Relaxed structures: Si0.78125Ge0.21875/Si0.9375Sn0.0625 on Si0.5625Ge0.4375(001)

Each layer is strained to the substrate's lattice, and an alloy is one quasirandom cell.

A superlattice of the two layers (Ge9Si85Sn2), relaxed in r2SCAN:
96
Lattice="7.8164 0 0 0 7.8164 0 0 0 32.7306" pbc="T T T"
Si 3.922 0.003 0.659
Ge 3.916 3.908 0.653
Si 7.811 3.919 0.679
Si 7.805 7.808 0.674
Si 1.955 0.019 1.986
Si 1.937 3.892 2.023
Si 5.864 7.811 2.031
Si 5.882 3.916 2.051
Si 1.949 1.942 3.362
Si 5.869 1.949 3.378
Ge 1.956 5.877 3.381
Si 5.863 5.869 3.398
Si 0.006 1.947 4.728
Si 3.905 1.926 4.705
Si 3.928 5.892 4.755
Si 7.799 5.871 4.76
Si 3.911 0.016 6.108
Si 7.815 0.008 6.096
Si 0.023 3.903 6.076
Ge 3.884 3.895 6.088
Si 1.945 0.023 7.444
Si 5.873 0.027 7.45
Si 1.923 3.887 7.471
Ge 5.895 3.883 7.478
Si 1.919 1.946 8.817
Si 5.896 1.921 8.842
Ge 1.945 5.871 8.841
Ge 5.871 5.899 8.868
Si 0.002 1.942 10.212
Ge 3.905 1.924 10.181
Si 3.901 5.89 10.234
Si 0.006 5.872 10.262
Si 0.005 0.011 11.59
Ge 3.91 3.921 11.599
Si 7.814 3.895 11.575
Si 3.902 7.804 11.602
Si 1.95 0.026 12.938
Si 5.866 0.002 12.936
Si 1.923 3.88 12.948
Si 5.893 3.904 12.963
Si 5.866 1.944 14.298
Si 1.948 1.95 14.313
Ge 1.941 5.863 14.308
Si 5.874 5.87 14.293
Si 3.915 1.95 15.648
Si 7.808 1.943 15.661
Si 3.939 5.864 15.654
Si 7.783 5.87 15.684
Si 7.808 0.002 17.03
Si 3.926 3.909 16.986
Si 7.797 3.903 17.001
Si 3.914 7.812 17.005
Si 1.96 3.912 18.301
Si 5.852 -0.001 18.376
Si 5.854 3.906 18.37
Si 1.962 7.809 18.358
Si 1.968 1.984 19.658
Si 5.846 1.954 19.718
Si 1.956 5.829 19.681
Si 5.857 5.859 19.73
Si 0.024 1.975 20.997
Si 3.881 1.975 21.061
Si 0.021 5.837 21.052
Si 3.883 5.837 21.063
Si 0.113 0.028 22.305
Si 0.004 3.873 22.412
Si 3.786 7.815 22.357
Si 3.903 3.905 22.461
Si 1.924 0.025 23.783
Sn 5.881 0.024 23.797
Si 1.931 3.887 23.792
Si 5.886 3.875 23.798
Si 1.838 5.863 25.083
Si 1.948 1.961 25.196
Si 5.989 5.735 25.196
Si 5.861 2.072 25.308
Si 0.022 1.98 26.598
Si 3.882 1.984 26.61
Si 0.034 5.836 26.59
Sn 3.884 5.845 26.595
Si 0.005 0.004 27.923
Si 3.908 0.121 28.038
Si 0.038 3.906 27.981
Si 3.879 3.797 28.088
Si 1.928 0.025 29.333
Si 5.893 0.023 29.322
Si 5.887 3.89 29.336
Si 1.934 3.887 29.4
Si 1.921 1.939 30.733
Si 5.9 1.951 30.698
Si 1.95 5.88 30.685
Si 5.869 5.869 30.661
Si 3.922 1.925 32.013
Si 3.916 5.894 32.013
Si 7.812 5.867 32.038
Si 7.805 1.952 32.09
